Relaxed structures: Hf4NiPd7Sn4

In Hf4NiPd7Sn4, every Sn atom was replaced by Al, Zn or Pb. Each began in the structure of Hf4NiPd7Sn4, and the atoms and the lattice relaxed within its symmetry.

Hf4NiPd7Al4 (P-43m), relaxed in PBEsol:
{"group": "P-43m", "cell": {"a": 6.317}, "sites": [["Al", "4e", 0.2485, 0.2485, 0.2485], ["Hf", "4e", 0.2446, 0.2446, 0.7554], ["Ni", "1a", 0, 0, 0], ["Pd", "1b", 0.5, 0.5, 0.5], ["Pd", "3c", 0, 0.5, 0.5], ["Pd", "3d", 0, 0, 0.5]]}

Hf4NiPd7Al4 (P-43m), relaxed in r2SCAN+rVV10:
{"group": "P-43m", "cell": {"a": 6.327}, "sites": [["Al", "4e", 0.2482, 0.2482, 0.2482], ["Hf", "4e", 0.2447, 0.2447, 0.7553], ["Ni", "1a", 0, 0, 0], ["Pd", "1b", 0.5, 0.5, 0.5], ["Pd", "3c", 0, 0.5, 0.5], ["Pd", "3d", 0, 0, 0.5]]}

Hf4NiPd7Al4 (P-43m), relaxed in HSE06:
{"group": "P-43m", "cell": {"a": 6.356}, "sites": [["Al", "4e", 0.2484, 0.2484, 0.2484], ["Hf", "4e", 0.2447, 0.2447, 0.7553], ["Ni", "1a", 0, 0, 0], ["Pd", "1b", 0.5, 0.5, 0.5], ["Pd", "3c", 0, 0.5, 0.5], ["Pd", "3d", 0, 0, 0.5]]}

Hf4NiPd7Zn4 (P-43m), relaxed in PBEsol:
{"group": "P-43m", "cell": {"a": 6.282}, "sites": [["Hf", "4e", 0.2449, 0.2449, 0.7551], ["Ni", "1a", 0, 0, 0], ["Pd", "1b", 0.5, 0.5, 0.5], ["Pd", "3c", 0, 0.5, 0.5], ["Pd", "3d", 0, 0, 0.5], ["Zn", "4e", 0.245, 0.245, 0.245]]}

Hf4NiPd7Zn4 (P-43m), relaxed in r2SCAN+rVV10:
{"group": "P-43m", "cell": {"a": 6.291}, "sites": [["Hf", "4e", 0.2448, 0.2448, 0.7552], ["Ni", "1a", 0, 0, 0], ["Pd", "1b", 0.5, 0.5, 0.5], ["Pd", "3c", 0, 0.5, 0.5], ["Pd", "3d", 0, 0, 0.5], ["Zn", "4e", 0.2449, 0.2449, 0.2449]]}

Hf4NiPd7Zn4 (P-43m), relaxed in HSE06:
{"group": "P-43m", "cell": {"a": 6.343}, "sites": [["Hf", "4e", 0.2446, 0.2446, 0.7554], ["Ni", "1a", 0, 0, 0], ["Pd", "1b", 0.5, 0.5, 0.5], ["Pd", "3c", 0, 0.5, 0.5], ["Pd", "3d", 0, 0, 0.5], ["Zn", "4e", 0.245, 0.245, 0.245]]}

Hf4NiPd7Pb4 (P-43m), unstable to distortion according to a learned potential, relaxed in PBEsol:
{"group": "P-43m", "cell": {"a": 6.575}, "sites": [["Hf", "4e", 0.2459, 0.2459, 0.7541], ["Ni", "1a", 0, 0, 0], ["Pb", "4e", 0.2466, 0.2466, 0.2466], ["Pd", "1b", 0.5, 0.5, 0.5], ["Pd", "3c", 0, 0.5, 0.5], ["Pd", "3d", 0, 0, 0.5]]}

Hf4NiPd7Pb4 (P-43m), unstable to distortion according to a learned potential, relaxed in r2SCAN+rVV10:
{"group": "P-43m", "cell": {"a": 6.583}, "sites": [["Hf", "4e", 0.2459, 0.2459, 0.7541], ["Ni", "1a", 0, 0, 0], ["Pb", "4e", 0.2464, 0.2464, 0.2464], ["Pd", "1b", 0.5, 0.5, 0.5], ["Pd", "3c", 0, 0.5, 0.5], ["Pd", "3d", 0, 0, 0.5]]}

Hf4NiPd7Pb4 (P-43m), unstable to distortion according to a learned potential, relaxed in HSE06:
{"group": "P-43m", "cell": {"a": 6.605}, "sites": [["Hf", "4e", 0.2466, 0.2466, 0.7534], ["Ni", "1a", 0, 0, 0], ["Pb", "4e", 0.2456, 0.2456, 0.2456], ["Pd", "1b", 0.5, 0.5, 0.5], ["Pd", "3c", 0, 0.5, 0.5], ["Pd", "3d", 0, 0, 0.5]]}

Hf4NiPd7Zn4 (P-43m), held on the lattice of Hf4NiPd7Sn4, relaxed in r2SCAN:
{"group": "P-43m", "cell": {"a": 6.523}, "sites": [["Hf", "4e", 0.245, 0.245, 0.755], ["Ni", "1a", 0, 0, 0], ["Pd", "1b", 0.5, 0.5, 0.5], ["Pd", "3c", 0, 0.5, 0.5], ["Pd", "3d", 0, 0, 0.5], ["Zn", "4e", 0.2437, 0.2437, 0.2437]]}

Hf4NiPd7Zn4 (P-43m), held on the lattice of Hf4NiPd7Sn4, relaxed in PBEsol:
{"group": "P-43m", "cell": {"a": 6.486}, "sites": [["Hf", "4e", 0.2452, 0.2452, 0.7548], ["Ni", "1a", 0, 0, 0], ["Pd", "1b", 0.5, 0.5, 0.5], ["Pd", "3c", 0, 0.5, 0.5], ["Pd", "3d", 0, 0, 0.5], ["Zn", "4e", 0.2442, 0.2442, 0.2442]]}

Hf4NiPd7Zn4 (P-43m), held on the lattice of Hf4NiPd7Sn4, relaxed in r2SCAN+rVV10:
{"group": "P-43m", "cell": {"a": 6.498}, "sites": [["Hf", "4e", 0.2451, 0.2451, 0.7549], ["Ni", "1a", 0, 0, 0], ["Pd", "1b", 0.5, 0.5, 0.5], ["Pd", "3c", 0, 0.5, 0.5], ["Pd", "3d", 0, 0, 0.5], ["Zn", "4e", 0.244, 0.244, 0.244]]}

Hf4NiPd7Zn4 (P-43m), held on the lattice of Hf4NiPd7Sn4, relaxed in HSE06:
{"group": "P-43m", "cell": {"a": 6.523}, "sites": [["Hf", "4e", 0.2448, 0.2448, 0.7552], ["Ni", "1a", 0, 0, 0], ["Pd", "1b", 0.5, 0.5, 0.5], ["Pd", "3c", 0, 0.5, 0.5], ["Pd", "3d", 0, 0, 0.5], ["Zn", "4e", 0.2446, 0.2446, 0.2446]]}
